Relaxed structures from a DFT study of SiH3F adsorbed on Si-terminated hexagonal MoSi2(10-11)

They can include metastable forms and reference structures, such as a clean host or a free molecule. Learned potentials proposed many of the starting structures, and made any amorphous part.

A slab (FH3Mo18Si43), relaxed in rev-vdW-DF2 with the first 27 atoms held:
65
Lattice="10.3614 0 0 -1.1248 10.3002 0 0 0 25" pbc="T T F"
Si 4.466 0.665 6
Si 9.451 2.389 6.018
Si 7.545 4.098 6
Si 2.169 5.822 6.018
Si 0.262 7.532 6
Si 5.248 9.255 6.018
Si 1.502 1.751 6.596
Si 4.58 5.184 6.596
Si 7.659 8.617 6.596
Si 7.383 1.099 7.139
Mo 5.476 2.832 7.148
Si 0.1 4.532 7.139
Mo 8.555 6.265 7.148
Si 3.179 7.965 7.139
Mo 1.273 9.699 7.148
Mo 9.818 0.487 7.717
Mo 2.536 3.92 7.717
Mo 5.614 7.354 7.717
Si 3.408 1.566 8.296
Mo 8.417 3.292 8.287
Si 6.487 4.999 8.296
Mo 1.134 6.726 8.287
Si -0.796 8.433 8.296
Mo 4.213 10.159 8.287
Si 0.491 2.657 8.839
Si 3.57 6.09 8.839
Si 6.649 9.524 8.839
Si 1.391 0.373 9.374
Si 6.364 2.105 9.431
Si 4.47 3.806 9.374
Si 9.443 5.538 9.43
Si 7.549 7.239 9.372
Si 2.161 8.972 9.431
Si 8.768 1.482 10.086
Si 1.487 4.912 10.083
Si 4.564 8.348 10.085
Mo 2.342 2.557 10.478
Mo 5.421 5.992 10.477
Mo 8.5 9.426 10.478
Si 4.274 0.84 10.591
Si 7.353 4.274 10.59
Si 0.071 7.71 10.587
Mo 6.703 0.193 11.181
Mo 9.783 3.626 11.184
Mo 2.499 7.056 11.179
Mo 5.259 3.055 11.616
Mo 8.337 6.489 11.611
Mo 1.055 9.921 11.616
Si 0.318 1.281 11.832
Si 3.395 4.714 11.834
Si 6.478 8.15 11.829
Si 7.658 2.408 12.234
Si 0.375 5.843 12.227
Si 3.454 9.272 12.233
Si 8.778 0.019 12.829
Si 3.226 1.739 12.826
Si 1.493 3.453 12.827
Si 6.308 5.172 12.826
Si 4.577 6.89 12.822
Si 9.384 8.598 12.826
F 0.464 6.14 15.298
H 2.192 7.969 15.312
H 2.919 5.631 15.482
Si 1.893 6.63 15.887
H 1.765 6.699 17.367

A slab (FH3Mo18Si43), relaxed in rev-vdW-DF2 with the first 27 atoms held:
65
Lattice="10.3614 0 0 -1.1248 10.3002 0 0 0 25" pbc="T T F"
Si 4.466 0.665 6
Si 9.451 2.389 6.018
Si 7.545 4.098 6
Si 2.169 5.822 6.018
Si 0.262 7.532 6
Si 5.248 9.255 6.018
Si 1.502 1.751 6.596
Si 4.58 5.184 6.596
Si 7.659 8.617 6.596
Si 7.383 1.099 7.139
Mo 5.476 2.832 7.148
Si 0.1 4.532 7.139
Mo 8.555 6.265 7.148
Si 3.179 7.965 7.139
Mo 1.273 9.699 7.148
Mo 9.818 0.487 7.717
Mo 2.536 3.92 7.717
Mo 5.614 7.354 7.717
Si 3.408 1.566 8.296
Mo 8.417 3.292 8.287
Si 6.487 4.999 8.296
Mo 1.134 6.726 8.287
Si -0.796 8.433 8.296
Mo 4.213 10.159 8.287
Si 0.491 2.657 8.839
Si 3.57 6.09 8.839
Si 6.649 9.524 8.839
Si 1.392 0.373 9.374
Si 6.365 2.105 9.429
Si 4.47 3.806 9.373
Si 9.443 5.538 9.431
Si 7.549 7.24 9.374
Si 2.161 8.971 9.431
Si 8.77 1.479 10.081
Si 1.487 4.914 10.085
Si 4.565 8.348 10.085
Mo 2.342 2.558 10.477
Mo 5.421 5.992 10.477
Mo 8.501 9.424 10.478
Si 4.275 0.841 10.59
Si 7.353 4.276 10.589
Si 0.071 7.707 10.591
Mo 6.705 0.192 11.179
Mo 9.782 3.624 11.18
Mo 2.5 7.058 11.181
Mo 5.26 3.054 11.612
Mo 8.338 6.487 11.616
Mo 1.057 9.922 11.616
Si 0.316 1.28 11.833
Si 3.398 4.714 11.833
Si 6.474 8.146 11.834
Si 7.659 2.406 12.224
Si 0.377 5.839 12.233
Si 3.457 9.274 12.234
Si 8.775 0.015 12.826
Si 3.228 1.741 12.823
Si 1.494 3.453 12.829
Si 6.302 5.171 12.825
Si 4.573 6.887 12.83
Si 9.386 8.605 12.826
H 5.737 0.831 15.004
H 7.573 2.444 15.043
H 5.308 3.179 15.621
Si 6.274 2.049 15.674
F 6.56 1.691 17.219

A slab (FH3Mo18Si43), relaxed in rev-vdW-DF2 with the first 27 atoms held:
65
Lattice="10.3614 0 0 -1.1248 10.3002 0 0 0 25" pbc="T T F"
Si 4.466 0.665 6
Si 9.451 2.389 6.018
Si 7.545 4.098 6
Si 2.169 5.822 6.018
Si 0.262 7.532 6
Si 5.248 9.255 6.018
Si 1.502 1.751 6.596
Si 4.58 5.184 6.596
Si 7.659 8.617 6.596
Si 7.383 1.099 7.139
Mo 5.476 2.832 7.148
Si 0.1 4.532 7.139
Mo 8.555 6.265 7.148
Si 3.179 7.965 7.139
Mo 1.273 9.699 7.148
Mo 9.818 0.487 7.717
Mo 2.536 3.92 7.717
Mo 5.614 7.354 7.717
Si 3.408 1.566 8.296
Mo 8.417 3.292 8.287
Si 6.487 4.999 8.296
Mo 1.134 6.726 8.287
Si -0.796 8.433 8.296
Mo 4.213 10.159 8.287
Si 0.491 2.657 8.839
Si 3.57 6.09 8.839
Si 6.649 9.524 8.839
Si 1.392 0.373 9.373
Si 6.365 2.105 9.43
Si 4.47 3.806 9.373
Si 9.443 5.538 9.431
Si 7.549 7.24 9.374
Si 2.161 8.972 9.431
Si 8.768 1.481 10.084
Si 1.486 4.915 10.086
Si 4.565 8.348 10.086
Mo 2.342 2.559 10.477
Mo 5.421 5.992 10.478
Mo 8.501 9.425 10.476
Si 4.274 0.84 10.589
Si 7.353 4.274 10.59
Si 0.071 7.708 10.591
Mo 6.704 0.193 11.18
Mo 9.781 3.625 11.181
Mo 2.5 7.059 11.182
Mo 5.258 3.054 11.613
Mo 8.338 6.488 11.615
Mo 1.056 9.922 11.614
Si 0.318 1.281 11.832
Si 3.398 4.715 11.832
Si 6.475 8.149 11.835
Si 7.657 2.406 12.234
Si 0.376 5.841 12.233
Si 3.457 9.277 12.234
Si 8.775 0.021 12.822
Si 3.226 1.74 12.823
Si 1.493 3.454 12.827
Si 6.306 5.166 12.826
Si 4.578 6.888 12.829
Si 9.384 8.608 12.825
H 4.71 0.504 15.284
H 5.603 9.411 15.337
F 6.968 1.616 15.385
Si 6.078 0.348 15.852
H 6.039 0.351 17.338

A slab (FH3Mo18Si43), relaxed in rev-vdW-DF2 with the first 27 atoms held:
65
Lattice="10.3614 0 0 -1.1248 10.3002 0 0 0 25" pbc="T T F"
Si 4.466 0.665 6
Si 9.451 2.389 6.018
Si 7.545 4.098 6
Si 2.169 5.822 6.018
Si 0.262 7.532 6
Si 5.248 9.255 6.018
Si 1.502 1.751 6.596
Si 4.58 5.184 6.596
Si 7.659 8.617 6.596
Si 7.383 1.099 7.139
Mo 5.476 2.832 7.148
Si 0.1 4.532 7.139
Mo 8.555 6.265 7.148
Si 3.179 7.965 7.139
Mo 1.273 9.699 7.148
Mo 9.818 0.487 7.717
Mo 2.536 3.92 7.717
Mo 5.614 7.354 7.717
Si 3.408 1.566 8.296
Mo 8.417 3.292 8.287
Si 6.487 4.999 8.296
Mo 1.134 6.726 8.287
Si -0.796 8.433 8.296
Mo 4.213 10.159 8.287
Si 0.491 2.657 8.839
Si 3.57 6.09 8.839
Si 6.649 9.524 8.839
Si 1.391 0.373 9.373
Si 6.364 2.105 9.431
Si 4.47 3.806 9.374
Si 9.443 5.538 9.431
Si 7.549 7.239 9.374
Si 2.161 8.972 9.429
Si 8.769 1.481 10.085
Si 1.486 4.915 10.085
Si 4.566 8.346 10.081
Mo 2.342 2.559 10.479
Mo 5.422 5.991 10.478
Mo 8.5 9.425 10.478
Si 4.274 0.843 10.587
Si 7.354 4.274 10.591
Si 0.071 7.707 10.589
Mo 6.703 0.19 11.18
Mo 9.782 3.625 11.181
Mo 2.501 7.06 11.181
Mo 5.259 3.054 11.615
Mo 8.338 6.489 11.616
Mo 1.056 9.921 11.61
Si 0.319 1.281 11.832
Si 3.396 4.715 11.834
Si 6.473 8.146 11.833
Si 7.658 2.406 12.233
Si 0.378 5.84 12.233
Si 3.455 9.274 12.225
Si 8.776 0.021 12.828
Si 3.226 1.732 12.827
Si 1.497 3.453 12.83
Si 6.306 5.173 12.825
Si 4.57 6.885 12.827
Si 9.385 8.608 12.821
H 1.427 7.312 15.044
F 3.206 9.075 15.314
Si 1.831 8.455 15.911
H 0.802 9.526 15.907
H 2.124 7.993 17.294

A slab (FH3Mo18Si43), relaxed in rev-vdW-DF2 with the first 27 atoms held:
65
Lattice="10.3614 0 0 -1.1248 10.3002 0 0 0 25" pbc="T T F"
Si 4.466 0.665 6
Si 9.451 2.389 6.018
Si 7.545 4.098 6
Si 2.169 5.822 6.018
Si 0.262 7.532 6
Si 5.248 9.255 6.018
Si 1.502 1.751 6.596
Si 4.58 5.184 6.596
Si 7.659 8.617 6.596
Si 7.383 1.099 7.139
Mo 5.476 2.832 7.148
Si 0.1 4.532 7.139
Mo 8.555 6.265 7.148
Si 3.179 7.965 7.139
Mo 1.273 9.699 7.148
Mo 9.818 0.487 7.717
Mo 2.536 3.92 7.717
Mo 5.614 7.354 7.717
Si 3.408 1.566 8.296
Mo 8.417 3.292 8.287
Si 6.487 4.999 8.296
Mo 1.134 6.726 8.287
Si -0.796 8.433 8.296
Mo 4.213 10.159 8.287
Si 0.491 2.657 8.839
Si 3.57 6.09 8.839
Si 6.649 9.524 8.839
Si 1.392 0.373 9.374
Si 6.365 2.106 9.429
Si 4.47 3.806 9.373
Si 9.443 5.538 9.431
Si 7.549 7.239 9.374
Si 2.161 8.971 9.431
Si 8.77 1.48 10.082
Si 1.486 4.915 10.085
Si 4.565 8.347 10.083
Mo 2.342 2.558 10.478
Mo 5.421 5.991 10.479
Mo 8.501 9.424 10.478
Si 4.274 0.841 10.588
Si 7.353 4.275 10.589
Si 0.071 7.707 10.59
Mo 6.704 0.192 11.176
Mo 9.782 3.624 11.181
Mo 2.5 7.058 11.182
Mo 5.259 3.054 11.612
Mo 8.337 6.488 11.616
Mo 1.057 9.921 11.615
Si 0.317 1.28 11.831
Si 3.398 4.714 11.834
Si 6.473 8.148 11.833
Si 7.66 2.404 12.225
Si 0.376 5.84 12.232
Si 3.457 9.274 12.23
Si 8.773 0.017 12.826
Si 3.229 1.736 12.823
Si 1.497 3.452 12.828
Si 6.302 5.17 12.826
Si 4.573 6.89 12.83
Si 9.386 8.605 12.825
F 5.7 0.286 15.181
H 7.442 2.105 15.237
H 5.119 2.665 15.776
Si 6.192 1.645 15.909
H 6.456 1.314 17.335
